Relaxed structures: CsRbTe3

In CsRbTe3, a fraction x of the Rb atoms was replaced by K. Every composition used one cell of 10 atoms with 2 of these sites, and the atoms and the lattice relaxed.

CsRbTe3 (Cmc21), relaxed in PBEsol (VASP):
{"group": "Cmc2_1", "cell": {"a": 8.401, "b": 11.783, "c": 8.268}, "sites": [["Cs", "4a", 0, 0.0802, 0.995], ["Rb", "4a", 0, 0.411, 0.7827], ["Te", "4a", 0, 0.2791, 0.3562], ["Te", "8b", 0.2466, 0.1709, 0.6389]]}

CsRbTe3 (Cmc21), relaxed in r2SCAN (VASP):
{"group": "Cmc2_1", "cell": {"a": 8.754, "b": 11.857, "c": 8.587}, "sites": [["Cs", "4a", 0, 0.0782, 0.9953], ["Rb", "4a", 0, 0.4045, 0.7797], ["Te", "4a", 0, 0.286, 0.3461], ["Te", "8b", 0.2435, 0.334, 0.1453]]}

CsRbTe3 (Cmc21), relaxed in MS2 (GPAW):
{"group": "Cmc2_1", "cell": {"a": 8.634, "b": 11.876, "c": 8.479}, "sites": [["Cs", "4a", 0, 0.0767, 0.9945], ["Rb", "4a", 0, 0.4083, 0.7801], ["Te", "4a", 0, 0.2833, 0.3498], ["Te", "8b", 0.2443, 0.3283, 0.1436]]}

CsRbTe3 (Cmc21), relaxed in vdW-DF-cx (SIESTA):
{"group": "Cmc2_1", "cell": {"a": 8.502, "b": 11.795, "c": 8.355}, "sites": [["Cs", "4a", 0, 0.0817, 0.9938], ["Rb", "4a", 0, 0.4094, 0.7826], ["Te", "4a", 0, 0.279, 0.3585], ["Te", "8b", 0.2469, 0.1669, 0.6384]]}

Cs2KRbTe6 (Cm), relaxed in PBEsol (VASP):
{"group": "Cm", "cell": {"a": 11.655, "b": 8.414, "c": 8.222, "beta": 90.07}, "sites": [["Cs", "2a", 0.0798, 0, 0.0065], ["Cs", "2a", 0.4213, 0.5, 0.5052], ["K", "2a", 0.092, 0.5, 0.7151], ["Rb", "2a", 0.4098, 0, 0.2172], ["Te", "2a", 0.2197, 0.5, 0.1419], ["Te", "2a", 0.2807, 0, 0.6417], ["Te", "4b", 0.1699, 0.25, 0.3643], ["Te", "4b", 0.3285, 0.254, 0.8602]]}

Cs2KRbTe6 (Cm), relaxed in MS2 (GPAW):
{"group": "Cm", "cell": {"a": 11.727, "b": 8.629, "c": 8.414, "beta": 90.1}, "sites": [["Cs", "2a", 0.0755, 0, 0.0069], ["Cs", "2a", 0.4254, 0.5, 0.5063], ["K", "2a", 0.0945, 0.5, 0.7174], ["Rb", "2a", 0.4072, 0, 0.2191], ["Te", "2a", 0.2159, 0.5, 0.1486], ["Te", "2a", 0.2853, 0, 0.6472], ["Te", "4b", 0.1712, 0.2581, 0.36], ["Te", "4b", 0.3269, 0.2455, 0.8556]]}

Cs2KRbTe6 (Cm), relaxed in vdW-DF-cx (SIESTA):
{"group": "Cm", "cell": {"a": 11.657, "b": 8.521, "c": 8.311, "beta": 90.01}, "sites": [["Cs", "2a", 0.0814, 0, 0.9917], ["Cs", "2a", 0.4196, 0.5, 0.4942], ["K", "2a", 0.0928, 0.5, 0.2839], ["Rb", "2a", 0.4079, 0, 0.7833], ["Te", "2a", 0.2195, 0.5, 0.8604], ["Te", "2a", 0.2813, 0, 0.3606], ["Te", "4b", 0.1658, 0.2504, 0.6349], ["Te", "4b", 0.3329, 0.2536, 0.1398]]}

CsKTe3 (Cmc21), relaxed in HSE06 (VASP):
{"group": "Cmc2_1", "cell": {"a": 8.717, "b": 11.642, "c": 8.521}, "sites": [["Cs", "4a", 0, 0.0764, 0.9936], ["K", "4a", 0, 0.4024, 0.7816], ["Te", "4a", 0, 0.2905, 0.3479], ["Te", "8b", 0.2414, 0.3315, 0.1442]]}

CsKTe3 (Cmc21), relaxed in PBEsol (VASP):
{"group": "Cmc2_1", "cell": {"a": 8.432, "b": 11.521, "c": 8.164}, "sites": [["Cs", "4a", 0, 0.0785, 0.9934], ["K", "4a", 0, 0.4076, 0.7841], ["Te", "4a", 0, 0.2821, 0.3609], ["Te", "8b", 0.2499, 0.17, 0.6367]]}

CsKTe3 (Cmc21), relaxed in r2SCAN (VASP):
{"group": "Cmc2_1", "cell": {"a": 8.764, "b": 11.557, "c": 8.456}, "sites": [["Cs", "4a", 0, 0.0758, 0.9932], ["K", "4a", 0, 0.4029, 0.7799], ["Te", "4a", 0, 0.2889, 0.3517], ["Te", "8b", 0.2412, 0.3337, 0.1435]]}

CsKTe3 (Cmc21), relaxed in MS2 (GPAW):
{"group": "Cmc2_1", "cell": {"a": 8.629, "b": 11.577, "c": 8.336}, "sites": [["Cs", "4a", 0, 0.0739, 0.9926], ["K", "4a", 0, 0.4051, 0.782], ["Te", "4a", 0, 0.2865, 0.3551], ["Te", "8b", 0.2427, 0.328, 0.141]]}

CsKTe3 (Cmc21), relaxed in vdW-DF-cx (SIESTA):
{"group": "Cmc2_1", "cell": {"a": 8.543, "b": 11.53, "c": 8.248}, "sites": [["Cs", "4a", 0, 0.0804, 0.9923], ["K", "4a", 0, 0.4063, 0.7838], ["Te", "4a", 0, 0.2829, 0.3632], ["Te", "8b", 0.2496, 0.3345, 0.1362]]}
